Relaxed crystal structures

K3As (P63/mmc), relaxed in PBE:
{"group": "P6_3/mmc", "cell": {"a": 5.862, "c": 10.379}, "sites": [["K", "2b", 0, 0, 0.25], ["K", "4f", "1/3", "2/3", 0.5787], ["As", "2c", "1/3", "2/3", 0.25]]}

K4HgAs2 (R-3m), relaxed in PBE:
{"group": "R-3m", "cell": {"a": 5.814, "c": 28.181}, "sites": [["Hg", "3a", 0, 0, 0], ["As", "6c", 0, 0, 0.0894], ["K", "6c", 0, 0, 0.2077], ["K", "6c", 0, 0, 0.39]]}

K2AgAs (Cmcm), relaxed in PBE:
{"group": "Cmcm", "cell": {"a": 10.121, "b": 7.937, "c": 6.142}, "sites": [["Ag", "4a", 0, 0, 0], ["As", "4c", 0, 0.2584, 0.25], ["K", "8g", 0.1724, 0.6443, 0.25]]}

K2As3 (Fmmm), relaxed in PBE:
{"group": "Fmmm", "cell": {"a": 9.974, "b": 15.012, "c": 8.865}, "sites": [["K", "8f", 0.25, 0.25, 0.25], ["K", "8g", 0.2539, 0, 0], ["As", "8h", 0, 0.1617, 0], ["As", "16m", 0, 0.0806, 0.2368]]}

K6AsI3 (R3), relaxed in PBE:
{"group": "R3", "cell": {"a": 8.894, "c": 23.212}, "sites": [["As", "3a", 0, 0, 0.342], ["I", "3a", 0, 0, 0.1304], ["I", "3a", 0, 0, 0.6351], ["I", "3a", 0, 0, 0.8458], ["K", "9b", 0.2782, 0.0112, 0.251], ["K", "9b", 0.0441, 0.7092, 0.4063]]}

K6AsI3 (R-3), relaxed in PBE:
{"group": "R-3", "cell": {"a": 14.718, "c": 17.67}, "sites": [["As", "3a", 0, 0, 0], ["As", "3b", 0, 0, 0.5], ["I", "18f", 0.0386, 0.2676, 0.2119], ["K", "18f", 0.0259, 0.1979, 0.4086], ["K", "18f", 0.1767, 0.1517, 0.1147]]}

K6AsI3 (P21/c), relaxed in PBE:
{"group": "P2_1/n", "cell": {"a": 8.832, "b": 9.149, "c": 12.553, "beta": 93.85}, "sites": [["As", "2a", 0, 0, 0], ["I", "2d", 0, 0, 0.5], ["I", "4e", 0.5237, 0.941, 0.229], ["K", "4e", 0.1391, 0.0844, 0.2317], ["K", "4e", 0.7014, 0.1714, 0.0446], ["K", "4e", 0.1775, 0.2734, 0.9065]]}

K6AsI3 (P-3m1), relaxed in PBE:
{"group": "P-3m1", "cell": {"a": 5.959, "c": 32.705}, "sites": [["As", "2d", "1/3", "2/3", 0.0817], ["K", "2c", 0, 0, 0.0819], ["K", "2d", "2/3", "1/3", 0.0212], ["K", "2d", "2/3", "1/3", 0.1271], ["K", "2d", "1/3", "2/3", 0.2189], ["I", "2d", "2/3", "1/3", 0.2303], ["K", "2d", "2/3", "1/3", 0.338], ["I", "2d", "1/3", "2/3", 0.3337], ["K", "2d", "1/3", "2/3", 0.444], ["I", "2d", "2/3", "1/3", 0.4463]]}

KI (P63/mmc), relaxed in PBE:
{"group": "P6_3/mmc", "cell": {"a": 6.091, "c": 7.118}, "sites": [["K", "2c", "1/3", "2/3", 0.25], ["I", "2d", "1/3", "2/3", 0.75]]}

K7AsTe2 (P63/mmc), relaxed in PBE:
{"group": "P6_3/mmc", "cell": {"a": 5.795, "c": 29.934}, "sites": [["As", "2b", 0, 0, 0.25], ["Te", "4f", "1/3", "2/3", 0.0793], ["K", "2d", "1/3", "2/3", 0.75], ["K", "4f", "1/3", "2/3", 0.1935], ["K", "4e", 0, 0, 0.1254], ["K", "4f", "1/3", "2/3", 0.9599]]}

K6AsI3 (P-31c), relaxed in PBE:
{"group": "P-31c", "cell": {"a": 8.842, "c": 16.574}, "sites": [["As", "2c", "1/3", "2/3", 0.25], ["I", "2a", 0, 0, 0.25], ["I", "4f", "1/3", "2/3", 0.5418], ["K", "12i", 0.3264, 0.3794, 0.3642]]}

K6AsI3 (P-31c), relaxed in PBE:
{"group": "P-31c", "cell": {"a": 8.787, "c": 15.677}, "sites": [["As", "2a", 0, 0, 0.25], ["I", "2c", "1/3", "2/3", 0.25], ["I", "4f", "1/3", "2/3", 0.5318], ["K", "12i", 0.293, 0.3154, 0.3674]]}

K7AsTe2 (C2/m), relaxed in PBE:
{"group": "C2/m", "cell": {"a": 18.338, "b": 8.228, "c": 13.001, "beta": 97.27}, "sites": [["As", "4i", 0.7158, 0, 0.1412], ["Te", "4i", 0.4325, 0, 0.2855], ["Te", "4i", 0.1431, 0, 0.4255], ["K", "8j", 0.0852, 0.2737, 0.2257], ["K", "8j", 0.8392, 0.272, 0.0762], ["K", "8j", 0.2869, 0.2596, 0.3538], ["K", "4h", 0, 0.2484, 0.5]]}

Cs3K3As2 (P3m1), relaxed in PBE:
{"group": "P3m1", "cell": {"a": 5.996, "c": 11.427}, "sites": [["As", "1b", "1/3", "2/3", 0.25], ["As", "1c", "2/3", "1/3", 0.7661], ["K", "1a", 0, 0, 0.2417], ["K", "1a", 0, 0, 0.7679], ["K", "1c", "2/3", "1/3", 0.0818], ["Cs", "1c", "2/3", "1/3", 0.4155], ["Cs", "1b", "1/3", "2/3", 0.5924], ["Cs", "1b", "1/3", "2/3", 0.9274]]}
